Relaxed structures from a DFT study of Si2H6 adsorbed on Ni/Si-terminated NiSi(111) precovered with 1.9 (Cp) per nm²

They can include metastable forms and reference structures, such as a clean host or a free molecule. Learned potentials proposed many of the starting structures, and made any amorphous part.

A slab (C15H21Ni56Si66), relaxed in rev-vdW-DF2 with the first 68 atoms held:
158
Lattice="12.7812 0 0 -2.3901 12.0786 0 0 0 27.5" pbc="T T F"
Si 12.391 1.375 6
Si 5.402 4.395 6
Si 11.195 7.415 6
Si 4.207 10.434 6
Ni 7.761 0.351 6.214
Ni 0.773 3.371 6.214
Ni 6.566 6.391 6.214
Ni -0.422 9.41 6.214
Si 2.795 2.331 6.349
Si 8.588 5.351 6.349
Si 1.6 8.37 6.349
Si 7.393 11.39 6.349
Si 8.068 2.721 6.425
Si 1.08 5.741 6.425
Si 6.873 8.76 6.425
Si -0.115 11.78 6.425
Ni 10.09 1.681 6.56
Ni 3.102 4.701 6.56
Ni 8.895 7.721 6.56
Ni 1.907 10.74 6.56
Si 5.46 0.657 6.774
Si 11.253 3.677 6.774
Si 4.265 6.697 6.774
Si 10.058 9.716 6.774
Ni 4.741 2.824 7.511
Ni 10.534 5.844 7.511
Ni 3.546 8.863 7.511
Ni 9.339 11.883 7.511
Ni 1.213 1.257 7.78
Ni 7.007 4.277 7.78
Ni 0.018 7.296 7.78
Ni 5.811 10.316 7.78
Si 7.483 0.404 8.517
Si 0.494 3.424 8.517
Si 6.288 6.443 8.517
Si -0.701 9.463 8.517
Ni 8.646 2.4 8.731
Ni 1.658 5.42 8.731
Ni 7.451 8.439 8.731
Ni 0.463 11.459 8.731
Si 10.668 1.36 8.866
Si 3.16 1.75 8.942
Si 3.68 4.379 8.866
Si 8.953 4.77 8.942
Si 9.473 7.399 8.866
Si 1.965 7.789 8.942
Si 2.485 10.419 8.866
Si 7.758 10.809 8.942
Ni 5.182 0.71 9.077
Ni 10.975 3.73 9.077
Ni 3.987 6.749 9.077
Ni 9.78 9.769 9.077
Si 6.345 2.706 9.291
Si -0.643 5.725 9.291
Si 5.15 8.745 9.291
Si -1.838 11.765 9.291
Ni -0.167 1.853 10.028
Ni 5.627 4.873 10.028
Ni -1.362 7.892 10.028
Ni 4.432 10.912 10.028
Ni 9.087 0.286 10.296
Ni 2.099 3.305 10.296
Ni 7.892 6.325 10.296
Ni 0.903 9.345 10.296
Si 8.368 2.453 11.033
Si 1.38 5.472 11.033
Si 7.173 8.492 11.033
Si 0.185 11.512 11.033
Ni 3.733 1.447 11.252
Ni 9.522 4.465 11.267
Ni 2.554 7.493 11.264
Ni 8.342 10.516 11.262
Si 5.737 0.377 11.412
Si 11.048 0.766 11.424
Si 11.537 3.403 11.386
Si 4.586 6.424 11.395
Si 9.856 6.811 11.435
Si 10.351 9.438 11.405
Si 2.839 9.86 11.431
Si 4.059 3.788 11.454
Ni 6.079 2.722 11.582
Ni -0.903 5.743 11.579
Ni 4.863 8.779 11.568
Ni -2.102 11.783 11.572
Si 0.274 7.755 11.728
Si 1.467 1.725 11.816
Si 7.235 4.746 11.846
Si 6.069 10.758 11.762
Ni 7.649 0.861 12.603
Ni 0.664 3.906 12.614
Ni 6.522 6.918 12.58
Ni -0.542 9.95 12.603
Ni 9.919 2.281 12.788
Ni 2.966 5.385 12.785
Ni 8.778 8.398 12.791
Ni 1.736 11.405 12.821
Ni 11.577 0.372 13.632
Si 3.456 1.42 13.643
Si 9.274 4.344 13.638
Ni 3.288 9.449 13.632
Ni 4.636 3.473 13.68
Ni 10.452 6.374 13.666
Si 2.163 7.406 13.65
Si 8.016 10.424 13.666
Si 11.812 2.719 13.935
Ni -0.12 7.704 13.876
Si 5.24 8.373 13.95
Ni 5.679 10.608 13.925
Ni 1.114 1.737 14.037
Si 6.783 2.531 13.993
Si 4.866 5.885 13.96
Si 10.651 8.716 14.05
Si -1.413 11.588 13.994
Si 3.661 11.724 13.996
Si -0.167 5.504 14.074
Si 8.274 6.698 14.111
Si 9.328 0.582 14.22
Si 2.405 3.727 14.2
Ni 6.923 4.813 14.203
Si 1.09 9.715 14.248
C 7.118 1.633 15.704
H 6.818 4.282 15.656
H 7.924 7.305 15.723
C -1.104 10.751 15.729
C 6.177 0.404 15.787
C 12.022 3.354 15.755
C 0.188 4.589 15.77
C 10.753 9.508 15.838
C 8.548 1.049 15.938
C 1.632 4.014 15.933
C 0.332 10.19 15.976
H 5.185 0.639 16.203
C 0.106 2.2 16.185
Si 7.221 5.881 16.216
H 9.75 9.742 16.229
C 1.425 2.561 16.281
H 11.087 3.487 16.32
H 12.478 1.227 16.463
H 9.205 1.743 16.488
H 6.884 2.347 16.517
H 0.989 10.913 16.489
H -1.346 11.478 16.527
C 4.588 11.467 16.549
H 2.225 1.917 16.649
H 2.261 4.576 16.64
H -0.049 5.269 16.606
C 5.887 11.825 16.638
C -1.221 8.547 16.663
C 0.071 8.925 16.745
H 4.169 10.525 16.91
H 8.367 5.483 17.099
H 4.15 6.009 17.095
H 11.148 7.618 17.063
H 6.675 11.22 17.093
H 5.217 8.199 17.234
H 0.864 8.352 17.231
Si 5.405 6.736 17.455
H 5.693 6.507 18.908

A slab (C15H21Ni56Si66), relaxed in rev-vdW-DF2 with the first 68 atoms held:
158
Lattice="12.7812 0 0 -2.3901 12.0786 0 0 0 27.5" pbc="T T F"
Si 12.391 1.375 6
Si 5.402 4.395 6
Si 11.195 7.415 6
Si 4.207 10.434 6
Ni 7.761 0.351 6.214
Ni 0.773 3.371 6.214
Ni 6.566 6.391 6.214
Ni -0.422 9.41 6.214
Si 2.795 2.331 6.349
Si 8.588 5.351 6.349
Si 1.6 8.37 6.349
Si 7.393 11.39 6.349
Si 8.068 2.721 6.425
Si 1.08 5.741 6.425
Si 6.873 8.76 6.425
Si -0.115 11.78 6.425
Ni 10.09 1.681 6.56
Ni 3.102 4.701 6.56
Ni 8.895 7.721 6.56
Ni 1.907 10.74 6.56
Si 5.46 0.657 6.774
Si 11.253 3.677 6.774
Si 4.265 6.697 6.774
Si 10.058 9.716 6.774
Ni 4.741 2.824 7.511
Ni 10.534 5.844 7.511
Ni 3.546 8.863 7.511
Ni 9.339 11.883 7.511
Ni 1.213 1.257 7.78
Ni 7.007 4.277 7.78
Ni 0.018 7.296 7.78
Ni 5.811 10.316 7.78
Si 7.483 0.404 8.517
Si 0.494 3.424 8.517
Si 6.288 6.443 8.517
Si -0.701 9.463 8.517
Ni 8.646 2.4 8.731
Ni 1.658 5.42 8.731
Ni 7.451 8.439 8.731
Ni 0.463 11.459 8.731
Si 10.668 1.36 8.866
Si 3.16 1.75 8.942
Si 3.68 4.379 8.866
Si 8.953 4.77 8.942
Si 9.473 7.399 8.866
Si 1.965 7.789 8.942
Si 2.485 10.419 8.866
Si 7.758 10.809 8.942
Ni 5.182 0.71 9.077
Ni 10.975 3.73 9.077
Ni 3.987 6.749 9.077
Ni 9.78 9.769 9.077
Si 6.345 2.706 9.291
Si -0.643 5.725 9.291
Si 5.15 8.745 9.291
Si -1.838 11.765 9.291
Ni -0.167 1.853 10.028
Ni 5.627 4.873 10.028
Ni -1.362 7.892 10.028
Ni 4.432 10.912 10.028
Ni 9.087 0.286 10.296
Ni 2.099 3.305 10.296
Ni 7.892 6.325 10.296
Ni 0.903 9.345 10.296
Si 8.368 2.453 11.033
Si 1.38 5.472 11.033
Si 7.173 8.492 11.033
Si 0.185 11.512 11.033
Ni 3.741 1.428 11.228
Ni 8.332 10.513 11.248
Ni 9.524 4.473 11.276
Ni 2.54 7.495 11.264
Si 5.755 0.38 11.381
Si 11.559 3.393 11.401
Si 4.535 6.412 11.389
Si 9.836 6.843 11.393
Si 10.362 9.475 11.375
Si 2.869 9.819 11.421
Si 11.052 0.77 11.495
Si 4.051 3.768 11.452
Ni -0.935 5.748 11.548
Ni 6.084 2.716 11.561
Ni 4.892 8.759 11.566
Ni -2.089 11.808 11.604
Si 1.453 1.74 11.774
Si 7.234 4.741 11.821
Si 0.267 7.74 11.845
Si 6.063 10.781 11.821
Ni 0.712 3.912 12.544
Ni 7.658 0.89 12.615
Ni 6.44 6.927 12.613
Ni -0.519 9.934 12.616
Ni 9.966 2.382 12.802
Ni 2.947 5.3 12.814
Ni 8.741 8.415 12.762
Ni 1.754 11.364 12.767
Si 3.429 1.313 13.631
Ni 10.304 6.45 13.579
Ni 3.429 9.409 13.628
Si 8.055 10.483 13.642
Ni 11.637 0.443 13.737
Ni 4.644 3.366 13.664
Si 9.181 4.411 13.651
Si 2.236 7.378 13.661
Si -0.528 5.36 13.902
Si 4.826 5.743 13.938
Si 10.651 8.761 13.918
Si 3.641 11.77 13.927
Ni 1.093 1.73 13.959
Si 11.902 2.841 14.028
Ni 5.72 10.779 14.047
Si 6.809 2.496 14.058
Ni 6.893 4.736 14.07
Ni -0.101 7.624 14.088
Si 5.596 8.546 14.052
Si -1.338 11.586 14.098
Si 9.397 0.712 14.2
Si 2.419 3.537 14.195
Si 8.146 6.778 14.191
Si 1.211 9.683 14.19
C 6.226 0.33 15.743
C 10.828 9.375 15.739
C 7.164 1.572 15.759
C 5.024 6.375 15.754
C 5.946 7.627 15.763
C -0.993 10.598 15.764
C 8.612 1.007 15.927
C 7.4 7.075 15.929
C 0.442 9.996 15.92
C 5.906 5.236 16.197
C -1.113 8.211 16.202
C 4.708 11.261 16.184
H 5.288 0.458 16.304
C 7.218 5.623 16.293
H 4.082 6.49 16.309
C 0.21 8.553 16.299
H 9.881 9.526 16.277
C 6.024 11.635 16.285
H 1.847 5.355 16.409
H 5.511 4.265 16.495
H 11.247 7.248 16.493
H 4.307 10.287 16.467
H 9.24 1.577 16.628
H 6.921 2.241 16.603
H 8.023 7.654 16.627
H 5.7 8.299 16.604
H 1.081 10.559 16.617
H -1.216 11.263 16.617
H 8.03 4.997 16.668
H 0.997 7.903 16.684
H 6.829 11 16.66
H 2.147 1.348 17.121
H -0.053 4.067 17.199
H 4.096 2.768 17.346
Si 1.357 4.456 17.503
Si 2.696 2.546 17.821
H 1.357 5.261 18.77
H 2.762 2.245 19.288

A slab (C15H21Ni56Si66), relaxed in rev-vdW-DF2 with the first 68 atoms held:
158
Lattice="12.7812 0 0 -2.3901 12.0786 0 0 0 27.5" pbc="T T F"
Si 12.391 1.375 6
Si 5.402 4.395 6
Si 11.195 7.415 6
Si 4.207 10.434 6
Ni 7.761 0.351 6.214
Ni 0.773 3.371 6.214
Ni 6.566 6.391 6.214
Ni -0.422 9.41 6.214
Si 2.795 2.331 6.349
Si 8.588 5.351 6.349
Si 1.6 8.37 6.349
Si 7.393 11.39 6.349
Si 8.068 2.721 6.425
Si 1.08 5.741 6.425
Si 6.873 8.76 6.425
Si -0.115 11.78 6.425
Ni 10.09 1.681 6.56
Ni 3.102 4.701 6.56
Ni 8.895 7.721 6.56
Ni 1.907 10.74 6.56
Si 5.46 0.657 6.774
Si 11.253 3.677 6.774
Si 4.265 6.697 6.774
Si 10.058 9.716 6.774
Ni 4.741 2.824 7.511
Ni 10.534 5.844 7.511
Ni 3.546 8.863 7.511
Ni 9.339 11.883 7.511
Ni 1.213 1.257 7.78
Ni 7.007 4.277 7.78
Ni 0.018 7.296 7.78
Ni 5.811 10.316 7.78
Si 7.483 0.404 8.517
Si 0.494 3.424 8.517
Si 6.288 6.443 8.517
Si -0.701 9.463 8.517
Ni 8.646 2.4 8.731
Ni 1.658 5.42 8.731
Ni 7.451 8.439 8.731
Ni 0.463 11.459 8.731
Si 10.668 1.36 8.866
Si 3.16 1.75 8.942
Si 3.68 4.379 8.866
Si 8.953 4.77 8.942
Si 9.473 7.399 8.866
Si 1.965 7.789 8.942
Si 2.485 10.419 8.866
Si 7.758 10.809 8.942
Ni 5.182 0.71 9.077
Ni 10.975 3.73 9.077
Ni 3.987 6.749 9.077
Ni 9.78 9.769 9.077
Si 6.345 2.706 9.291
Si -0.643 5.725 9.291
Si 5.15 8.745 9.291
Si -1.838 11.765 9.291
Ni -0.167 1.853 10.028
Ni 5.627 4.873 10.028
Ni -1.362 7.892 10.028
Ni 4.432 10.912 10.028
Ni 9.087 0.286 10.296
Ni 2.099 3.305 10.296
Ni 7.892 6.325 10.296
Ni 0.903 9.345 10.296
Si 8.368 2.453 11.033
Si 1.38 5.472 11.033
Si 7.173 8.492 11.033
Si 0.185 11.512 11.033
Ni 3.749 1.452 11.247
Ni 9.525 4.464 11.273
Ni 2.532 7.488 11.273
Ni 8.341 10.518 11.259
Si 5.76 0.388 11.398
Si 11.531 3.383 11.416
Si 4.563 6.414 11.405
Si 9.859 6.809 11.402
Si 10.359 9.455 11.376
Si 2.845 9.858 11.412
Si 11.047 0.764 11.452
Si 4.056 3.791 11.47
Ni 6.08 2.728 11.584
Ni -0.907 5.726 11.566
Ni 4.864 8.773 11.565
Ni -2.096 11.794 11.578
Si 1.486 1.715 11.742
Si 7.241 4.743 11.846
Si 0.243 7.768 11.815
Si 6.065 10.758 11.76
Ni 7.661 0.867 12.609
Ni 0.665 3.898 12.6
Ni 6.511 6.91 12.573
Ni -0.541 9.961 12.626
Ni 9.935 2.288 12.815
Ni 2.945 5.362 12.817
Ni 8.763 8.382 12.757
Ni 1.764 11.437 12.782
Si 9.28 4.347 13.645
Ni 10.444 6.392 13.609
Si 2.185 7.42 13.645
Ni 3.315 9.457 13.612
Ni 11.593 0.355 13.679
Si 3.448 1.413 13.652
Ni 4.618 3.467 13.698
Si 8.022 10.418 13.662
Ni 1.11 1.677 13.895
Si 10.626 8.771 13.935
Ni 5.691 10.605 13.925
Si 6.776 2.529 14
Si 11.84 2.67 14.024
Si -0.155 5.54 13.999
Si 4.856 5.878 13.968
Si 5.253 8.368 13.952
Si 3.677 11.729 13.991
Si 8.268 6.688 14.092
Ni -0.098 7.771 14.054
Si -1.429 11.552 14.085
Si 9.336 0.585 14.234
Si 2.353 3.66 14.229
Ni 6.918 4.808 14.201
Si 1.156 9.807 14.214
C 7.112 1.629 15.711
H 6.808 4.285 15.66
C 0.151 4.685 15.724
H 7.939 7.3 15.704
C 6.176 0.396 15.786
C 11.988 3.453 15.813
C 10.8 9.38 15.764
C -1.062 10.635 15.786
C 8.543 1.049 15.948
C 1.583 4.108 15.957
C 0.393 10.085 15.95
H 5.18 0.625 16.196
H 11.002 3.688 16.243
Si 7.235 5.876 16.208
C -1.099 8.244 16.21
C 0.211 8.632 16.312
H 9.852 9.491 16.312
H 9.198 1.743 16.499
H 6.873 2.34 16.525
H 2.241 4.802 16.505
H -0.083 5.405 16.53
H 11.289 7.265 16.489
C 4.587 11.46 16.549
C 0.019 2.443 16.573
H -1.313 11.306 16.625
C 5.885 11.823 16.646
C 1.318 2.805 16.656
H 1.024 8.003 16.68
H 1.012 10.662 16.654
H 12.385 1.501 16.936
H 4.172 10.515 16.905
H 2.11 2.203 17.108
H 8.397 5.479 17.073
H 4.186 6.008 17.15
H 6.673 11.221 17.103
H 5.245 8.204 17.237
Si 5.445 6.745 17.473
H 5.763 6.537 18.923

A slab (C15H21Ni56Si66), relaxed in rev-vdW-DF2 with the first 68 atoms held:
158
Lattice="12.7812 0 0 -2.3901 12.0786 0 0 0 27.5" pbc="T T F"
Si 12.391 1.375 6
Si 5.402 4.395 6
Si 11.195 7.415 6
Si 4.207 10.434 6
Ni 7.761 0.351 6.214
Ni 0.773 3.371 6.214
Ni 6.566 6.391 6.214
Ni -0.422 9.41 6.214
Si 2.795 2.331 6.349
Si 8.588 5.351 6.349
Si 1.6 8.37 6.349
Si 7.393 11.39 6.349
Si 8.068 2.721 6.425
Si 1.08 5.741 6.425
Si 6.873 8.76 6.425
Si -0.115 11.78 6.425
Ni 10.09 1.681 6.56
Ni 3.102 4.701 6.56
Ni 8.895 7.721 6.56
Ni 1.907 10.74 6.56
Si 5.46 0.657 6.774
Si 11.253 3.677 6.774
Si 4.265 6.697 6.774
Si 10.058 9.716 6.774
Ni 4.741 2.824 7.511
Ni 10.534 5.844 7.511
Ni 3.546 8.863 7.511
Ni 9.339 11.883 7.511
Ni 1.213 1.257 7.78
Ni 7.007 4.277 7.78
Ni 0.018 7.296 7.78
Ni 5.811 10.316 7.78
Si 7.483 0.404 8.517
Si 0.494 3.424 8.517
Si 6.288 6.443 8.517
Si -0.701 9.463 8.517
Ni 8.646 2.4 8.731
Ni 1.658 5.42 8.731
Ni 7.451 8.439 8.731
Ni 0.463 11.459 8.731
Si 10.668 1.36 8.866
Si 3.16 1.75 8.942
Si 3.68 4.379 8.866
Si 8.953 4.77 8.942
Si 9.473 7.399 8.866
Si 1.965 7.789 8.942
Si 2.485 10.419 8.866
Si 7.758 10.809 8.942
Ni 5.182 0.71 9.077
Ni 10.975 3.73 9.077
Ni 3.987 6.749 9.077
Ni 9.78 9.769 9.077
Si 6.345 2.706 9.291
Si -0.643 5.725 9.291
Si 5.15 8.745 9.291
Si -1.838 11.765 9.291
Ni -0.167 1.853 10.028
Ni 5.627 4.873 10.028
Ni -1.362 7.892 10.028
Ni 4.432 10.912 10.028
Ni 9.087 0.286 10.296
Ni 2.099 3.305 10.296
Ni 7.892 6.325 10.296
Ni 0.903 9.345 10.296
Si 8.368 2.453 11.033
Si 1.38 5.472 11.033
Si 7.173 8.492 11.033
Si 0.185 11.512 11.033
Ni 3.734 1.454 11.249
Ni 9.534 4.449 11.23
Ni 2.538 7.491 11.276
Ni 8.333 10.514 11.262
Si 5.764 0.415 11.376
Si 11.053 0.76 11.42
Si 11.549 3.4 11.381
Si 4.573 6.411 11.405
Si 10.328 9.432 11.389
Si 2.847 9.863 11.393
Si 4.064 3.789 11.494
Si 9.845 6.788 11.453
Ni 4.857 8.767 11.545
Ni 6.094 2.749 11.604
Ni -0.903 5.735 11.56
Ni -2.096 11.778 11.566
Si 1.466 1.722 11.821
Si 7.245 4.76 11.774
Si 0.248 7.759 11.819
Si 6.06 10.759 11.843
Ni 7.664 0.876 12.617
Ni 0.672 3.908 12.615
Ni 6.506 6.934 12.552
Ni -0.546 9.945 12.612
Ni 9.939 2.305 12.766
Ni 2.979 5.401 12.802
Ni 8.738 8.32 12.819
Ni 1.753 11.432 12.764
Ni 11.614 0.351 13.627
Si 3.457 1.421 13.643
Si 9.223 4.33 13.635
Ni 3.316 9.47 13.58
Ni 4.652 3.459 13.736
Ni 10.442 6.382 13.661
Si 2.195 7.429 13.651
Si 8.029 10.402 13.657
Si 11.826 2.711 13.927
Si 5.266 8.385 13.897
Si 10.623 8.759 13.933
Si 3.662 11.783 13.919
Ni 1.123 1.718 14.048
Ni 6.888 4.747 13.959
Si 4.914 5.856 14.033
Si 6.846 2.525 14.1
Si -0.176 5.512 14.058
Ni -0.093 7.75 14.066
Ni 5.692 10.649 14.087
Si -1.389 11.564 14.051
Si 9.396 0.626 14.187
Si 2.412 3.729 14.2
Si 8.219 6.553 14.19
Si 1.157 9.791 14.193
C 6.235 0.312 15.741
C 12.021 3.347 15.743
C 10.812 9.393 15.749
C 7.194 1.537 15.766
C 0.18 4.589 15.76
C -1.044 10.641 15.761
C 8.63 0.935 15.919
C 1.627 4.023 15.927
C 0.408 10.084 15.931
C 0.112 2.199 16.182
H 6.699 8.059 16.166
C -1.095 8.253 16.204
C 4.687 11.225 16.196
H 5.291 0.461 16.284
C 1.428 2.572 16.283
H 11.084 3.476 16.305
C 0.218 8.633 16.3
H 9.867 9.513 16.295
C 6.01 11.569 16.291
H 12.491 1.225 16.465
H 11.286 7.281 16.499
H 4.268 10.261 16.486
H 9.27 1.495 16.618
H 6.972 2.201 16.619
H 2.255 4.591 16.629
H -0.062 5.258 16.604
H 1.031 10.662 16.63
H -1.29 11.312 16.603
H 2.232 1.936 16.658
H 1.027 8.005 16.677
H 6.8 10.92 16.674
H 9.395 5.415 17.119
H 7.127 4.541 17.306
Si 7.199 7.739 17.544
Si 8.077 5.578 17.807
H 8.245 8.751 17.9
H 6.055 7.921 18.495
H 8.296 5.356 19.274

A slab (C15H21Ni56Si66), relaxed in rev-vdW-DF2 with the first 68 atoms held:
158
Lattice="12.7812 0 0 -2.3901 12.0786 0 0 0 27.5" pbc="T T F"
Si 12.391 1.375 6
Si 5.402 4.395 6
Si 11.195 7.415 6
Si 4.207 10.434 6
Ni 7.761 0.351 6.214
Ni 0.773 3.371 6.214
Ni 6.566 6.391 6.214
Ni -0.422 9.41 6.214
Si 2.795 2.331 6.349
Si 8.588 5.351 6.349
Si 1.6 8.37 6.349
Si 7.393 11.39 6.349
Si 8.068 2.721 6.425
Si 1.08 5.741 6.425
Si 6.873 8.76 6.425
Si -0.115 11.78 6.425
Ni 10.09 1.681 6.56
Ni 3.102 4.701 6.56
Ni 8.895 7.721 6.56
Ni 1.907 10.74 6.56
Si 5.46 0.657 6.774
Si 11.253 3.677 6.774
Si 4.265 6.697 6.774
Si 10.058 9.716 6.774
Ni 4.741 2.824 7.511
Ni 10.534 5.844 7.511
Ni 3.546 8.863 7.511
Ni 9.339 11.883 7.511
Ni 1.213 1.257 7.78
Ni 7.007 4.277 7.78
Ni 0.018 7.296 7.78
Ni 5.811 10.316 7.78
Si 7.483 0.404 8.517
Si 0.494 3.424 8.517
Si 6.288 6.443 8.517
Si -0.701 9.463 8.517
Ni 8.646 2.4 8.731
Ni 1.658 5.42 8.731
Ni 7.451 8.439 8.731
Ni 0.463 11.459 8.731
Si 10.668 1.36 8.866
Si 3.16 1.75 8.942
Si 3.68 4.379 8.866
Si 8.953 4.77 8.942
Si 9.473 7.399 8.866
Si 1.965 7.789 8.942
Si 2.485 10.419 8.866
Si 7.758 10.809 8.942
Ni 5.182 0.71 9.077
Ni 10.975 3.73 9.077
Ni 3.987 6.749 9.077
Ni 9.78 9.769 9.077
Si 6.345 2.706 9.291
Si -0.643 5.725 9.291
Si 5.15 8.745 9.291
Si -1.838 11.765 9.291
Ni -0.167 1.853 10.028
Ni 5.627 4.873 10.028
Ni -1.362 7.892 10.028
Ni 4.432 10.912 10.028
Ni 9.087 0.286 10.296
Ni 2.099 3.305 10.296
Ni 7.892 6.325 10.296
Ni 0.903 9.345 10.296
Si 8.368 2.453 11.033
Si 1.38 5.472 11.033
Si 7.173 8.492 11.033
Si 0.185 11.512 11.033
Ni 3.737 1.429 11.23
Ni 9.543 4.472 11.271
Ni 2.537 7.492 11.267
Ni 8.328 10.507 11.25
Si 5.753 0.386 11.378
Si 11.566 3.388 11.405
Si 4.524 6.396 11.421
Si 9.832 6.842 11.409
Si 10.344 9.46 11.391
Si 2.866 9.822 11.412
Si 11.051 0.765 11.494
Si 4.046 3.771 11.478
Ni -0.937 5.749 11.55
Ni 6.085 2.724 11.567
Ni 4.886 8.751 11.565
Ni -2.092 11.802 11.602
Si 7.259 4.729 11.73
Si 1.447 1.74 11.775
Si 0.267 7.738 11.848
Si 6.058 10.782 11.817
Ni 0.715 3.915 12.547
Ni 7.649 0.89 12.617
Ni 6.431 6.917 12.595
Ni -0.529 9.928 12.613
Ni 9.967 2.375 12.801
Ni 2.959 5.314 12.848
Ni 8.714 8.377 12.797
Ni 1.748 11.367 12.762
Si 3.422 1.312 13.635
Ni 10.275 6.431 13.597
Ni 3.413 9.424 13.61
Si 8.043 10.474 13.64
Ni 11.633 0.434 13.735
Ni 4.635 3.356 13.696
Si 9.149 4.386 13.655
Si 2.234 7.386 13.665
Ni 6.861 4.68 13.88
Si -0.543 5.356 13.9
Si 10.636 8.746 13.921
Si 3.628 11.78 13.932
Ni 1.089 1.727 13.96
Si 11.899 2.837 14.028
Si 5.593 8.566 13.987
Ni 5.708 10.794 14.037
Si 6.783 2.476 14.084
Si 4.841 5.694 14.057
Ni -0.112 7.62 14.091
Si -1.343 11.582 14.096
Si 9.392 0.713 14.203
Si 2.411 3.538 14.206
Si 8.079 6.688 14.229
Si 1.201 9.683 14.183
C 5.907 7.732 15.722
C 10.823 9.37 15.737
C 6.222 0.32 15.755
C 7.164 1.559 15.776
C 4.981 6.492 15.841
C -0.998 10.592 15.761
C 8.611 0.991 15.934
C 0.436 9.989 15.915
C 7.343 7.171 15.962
H 3.985 6.727 16.246
C -1.119 8.204 16.195
C 4.704 11.243 16.171
H 5.288 0.444 16.324
C 0.205 8.545 16.289
H 9.879 9.521 16.282
C 6.022 11.613 16.269
H 1.904 5.373 16.421
H 4.3 10.269 16.449
H 11.24 7.243 16.492
H 8.004 7.893 16.47
H 5.67 8.462 16.518
H 9.239 1.55 16.643
H 6.924 2.233 16.616
H 1.075 10.55 16.615
H 6.825 10.972 16.638
H -1.22 11.258 16.613
C 5.794 5.526 16.654
C 7.087 5.904 16.729
H 0.992 7.896 16.677
H 5.386 4.598 17.056
H 2.039 1.334 17.197
H 4.052 2.683 17.225
H -0.032 4.113 17.164
H 7.883 5.33 17.209
Si 1.381 4.472 17.497
Si 2.682 2.534 17.808
H 1.371 5.265 18.772
H 2.837 2.285 19.278
